Relaxed structures: P63/mmc ZrNi3(10-10) on P6/mmm LaCu2(10-11)

2 cells of ZrNi3(10-10) on 2 of LaCu2(10-11), with [0001] along [1-210]; the film is strained by +1.8% and +0.5% in the plane and −0.9% along its normal. The learned potential PET-MAD placed the film on the substrate, for up to three pairs of terminations. DFT then relaxed up to 6 Å on each side of the interface, with the rest of the substrate held and the rest of the film rigid, and the same atoms of each slab alone.

The interface (20 Cu, 10 La, 36 Ni and 12 Zr atoms), relaxed in r2SCAN+rVV10:
78
Lattice="4.2833 0 0 0 10.6897 0 0 0 38.4" pbc="T T F"
Cu 2.134 2.304 6.868
Cu 4.276 7.649 6.868
La 4.278 0.132 6.99
La 2.136 5.477 6.99
Cu 4.276 3.255 7.487
Cu 2.134 8.599 7.487
Cu 0.002 5.208 9.073
Cu 2.143 10.553 9.073
La 2.142 2.937 9.706
La 0 8.282 9.706
Cu 0.002 0.725 10.006
Cu 2.143 6.07 10.006
Cu 0 2.439 11.829
Cu 2.142 7.784 11.829
La 2.142 0.196 12.274
La 0 5.541 12.274
Cu 2.142 3.297 12.719
Cu 0 8.642 12.719
Cu 2.162 5.094 14.438
Cu 4.27 10.439 14.437
La 4.282 2.83 14.916
La 2.151 8.175 14.917
Cu 2.101 0.652 15.344
Cu 0.05 5.997 15.344
Cu 2.196 2.172 17.335
Cu 4.248 7.515 17.337
La 2.367 5.285 17.542
La 4.076 10.631 17.543
Cu 0.083 3.031 17.904
Cu 2.079 8.376 17.904
Ni 1.126 1.535 19.559
Ni 1.041 6.88 19.56
Ni 1.017 4.332 19.669
Ni 1.15 9.678 19.669
Ni 3.241 0.246 20.338
Ni 3.211 5.591 20.337
Zr 3.187 2.895 20.356
Zr 3.264 8.24 20.355
Zr 1.084 0.293 21.904
Zr 1.085 5.637 21.904
Ni 1.071 2.953 22.018
Ni 1.097 8.297 22.017
Ni 3.225 1.73 22.695
Ni 3.221 4.178 22.685
Ni 3.227 7.075 22.695
Ni 3.232 9.523 22.685
Ni 1.086 1.719 24.114
Ni 1.082 4.185 24.11
Ni 1.083 7.064 24.113
Ni 1.087 9.53 24.11
Ni 3.226 2.952 24.81
Ni 3.226 8.297 24.81
Zr 3.226 0.28 24.885
Zr 3.226 5.624 24.885
Zr 1.085 2.952 26.418
Zr 1.085 8.297 26.418
Ni 1.085 0.28 26.493
Ni 1.085 5.625 26.493
Ni 3.226 1.51 27.189
Ni 3.226 4.396 27.19
Ni 3.226 6.855 27.189
Ni 3.226 9.741 27.19
Ni 1.084 1.498 28.602
Ni 1.084 4.407 28.602
Ni 1.084 6.843 28.602
Ni 1.084 9.751 28.602
Ni 3.227 0.28 29.305
Ni 3.227 5.625 29.305
Zr 3.225 2.952 29.398
Zr 3.225 8.297 29.398
Zr 1.086 0.281 30.916
Zr 1.086 5.626 30.916
Ni 1.083 2.953 30.983
Ni 1.083 8.298 30.983
Ni 3.226 1.715 31.576
Ni 3.227 4.187 31.576
Ni 3.226 7.06 31.576
Ni 3.227 9.532 31.576

The strained slab of P63/mmc ZrNi3(10-10) alone (36 Ni and 12 Zr atoms), relaxed in r2SCAN+rVV10:
48
Lattice="4.2833 0 0 0 10.6897 0 0 0 25.6" pbc="T T F"
Ni 1.086 1.502 6.835
Ni 1.086 4.361 6.835
Ni 1.086 6.846 6.835
Ni 1.086 9.706 6.835
Ni 3.228 0.259 7.389
Ni 3.228 5.604 7.389
Zr 3.228 2.931 7.554
Zr 3.228 8.276 7.554
Zr 1.086 0.259 9.026
Zr 1.086 5.604 9.026
Ni 1.086 2.932 9.13
Ni 1.086 8.276 9.13
Ni 3.228 1.706 9.852
Ni 3.228 4.157 9.852
Ni 3.228 7.051 9.852
Ni 3.228 9.502 9.852
Ni 1.086 1.703 11.25
Ni 1.086 4.16 11.25
Ni 1.086 7.048 11.25
Ni 1.086 9.505 11.25
Zr 3.228 0.259 12.034
Ni 3.228 2.932 11.958
Zr 3.228 5.604 12.034
Ni 3.228 8.276 11.958
Ni 1.086 0.259 13.641
Zr 1.086 2.932 13.566
Ni 1.086 5.604 13.641
Zr 1.086 8.276 13.566
Ni 3.227 1.49 14.337
Ni 3.228 4.376 14.338
Ni 3.227 6.834 14.337
Ni 3.228 9.72 14.338
Ni 1.086 1.477 15.75
Ni 1.086 4.386 15.75
Ni 1.086 6.822 15.75
Ni 1.086 9.731 15.75
Ni 3.228 0.26 16.454
Zr 3.227 2.932 16.546
Ni 3.228 5.605 16.454
Zr 3.227 8.276 16.546
Zr 1.088 0.261 18.064
Ni 1.085 2.933 18.131
Zr 1.088 5.606 18.064
Ni 1.085 8.277 18.131
Ni 3.228 1.695 18.724
Ni 3.229 4.167 18.725
Ni 3.228 7.04 18.724
Ni 3.229 9.512 18.725

The interface (20 Cu, 10 La, 36 Ni and 12 Zr atoms), relaxed in r2SCAN+rVV10:
78
Lattice="4.2833 0 0 0 10.6897 0 0 0 38.4" pbc="T T F"
Cu 2.134 2.304 6.842
Cu 4.276 7.649 6.842
La 4.278 0.132 6.964
La 2.136 5.477 6.964
Cu 4.276 3.255 7.461
Cu 2.134 8.599 7.461
Cu 0.002 5.208 9.048
Cu 2.143 10.553 9.048
La 2.142 2.937 9.68
La 0 8.282 9.68
Cu 0.002 0.725 9.98
Cu 2.143 6.07 9.98
Cu 0 2.439 11.803
Cu 2.142 7.784 11.803
La 2.142 0.196 12.248
La 0 5.541 12.248
Cu 2.142 3.297 12.694
Cu 0 8.642 12.694
Cu 2.175 5.064 14.453
Cu 4.255 10.409 14.452
La 4.216 2.821 14.909
La 2.214 8.165 14.909
Cu 2.088 0.619 15.291
Cu 0.06 5.964 15.292
Cu 1.855 2.304 17.068
Cu 0.297 7.649 17.07
La 4.066 0.05 17.629
La 2.374 5.394 17.63
Cu 3.924 3.109 18.105
Cu 2.512 8.46 18.101
Zr 1.371 2.317 19.811
Ni 0.913 5.009 19.832
Zr 0.792 7.661 19.812
Ni 1.25 10.354 19.83
Ni 3.393 0.841 20.488
Ni 3.257 3.813 20.466
Ni 3.054 6.185 20.489
Ni 3.19 9.158 20.465
Ni 1.147 0.882 21.937
Ni 1.115 3.759 21.93
Ni 1.018 6.227 21.939
Ni 1.05 9.105 21.929
Ni 3.214 4.987 22.629
Ni 3.235 10.332 22.628
Zr 3.269 2.321 22.67
Zr 3.179 7.666 22.67
Zr 1.075 4.986 24.241
Zr 1.09 10.331 24.241
Ni 1.099 2.314 24.302
Ni 1.066 7.659 24.302
Ni 3.225 1.086 25.002
Ni 3.224 3.545 25.002
Ni 3.225 6.431 25.002
Ni 3.224 8.889 25.002
Ni 1.082 1.086 26.414
Ni 1.083 3.544 26.416
Ni 1.082 6.431 26.414
Ni 1.083 8.889 26.416
Ni 3.225 2.316 27.116
Ni 3.225 7.661 27.116
Zr 3.225 4.988 27.168
Zr 3.225 10.332 27.168
Zr 1.084 2.316 28.763
Ni 1.083 4.989 28.769
Zr 1.084 7.661 28.763
Ni 1.083 10.333 28.769
Ni 3.226 0.908 29.464
Ni 3.226 3.724 29.465
Ni 3.226 6.253 29.464
Ni 3.226 9.069 29.465
Ni 1.084 0.851 30.934
Ni 1.083 3.78 30.934
Ni 1.084 6.196 30.934
Ni 1.083 9.125 30.934
Ni 3.224 4.987 31.474
Ni 3.224 10.332 31.474
Zr 3.227 2.316 31.61
Zr 3.227 7.661 31.61

The strained slab of P63/mmc ZrNi3(10-10) alone (36 Ni and 12 Zr atoms), relaxed in r2SCAN+rVV10:
48
Lattice="4.2833 0 0 0 10.6897 0 0 0 25.6" pbc="T T F"
Zr 1.083 2.29 6.884
Zr 1.083 7.635 6.884
Ni 1.084 4.963 7.058
Ni 1.083 10.308 7.058
Ni 3.225 0.83 7.574
Ni 3.225 3.751 7.574
Ni 3.225 6.174 7.574
Ni 3.225 9.096 7.574
Ni 1.084 0.886 9.047
Ni 1.084 3.694 9.047
Ni 1.084 6.231 9.047
Ni 1.084 9.039 9.047
Zr 3.225 2.29 9.743
Ni 3.225 4.963 9.73
Zr 3.225 7.635 9.743
Ni 3.225 10.308 9.73
Zr 1.083 4.962 11.335
Zr 1.083 10.307 11.335
Ni 1.083 2.29 11.398
Ni 1.083 7.635 11.398
Ni 3.225 1.06 12.096
Ni 3.225 3.519 12.095
Ni 3.225 6.405 12.096
Ni 3.225 8.864 12.095
Ni 1.083 1.06 13.508
Ni 1.084 3.519 13.509
Ni 1.083 6.405 13.508
Ni 1.084 8.864 13.509
Ni 3.226 2.29 14.21
Ni 3.226 7.635 14.21
Zr 3.226 4.962 14.261
Zr 3.226 10.307 14.261
Zr 1.085 2.291 15.856
Ni 1.084 4.963 15.863
Zr 1.085 7.635 15.856
Ni 1.084 10.308 15.863
Ni 3.227 0.883 16.558
Ni 3.227 3.699 16.558
Ni 3.227 6.228 16.558
Ni 3.227 9.044 16.558
Ni 1.085 0.826 18.028
Ni 1.084 3.755 18.027
Ni 1.085 6.171 18.028
Ni 1.084 9.1 18.027
Ni 3.225 4.962 18.567
Ni 3.225 10.307 18.567
Zr 3.228 2.291 18.703
Zr 3.228 7.635 18.703
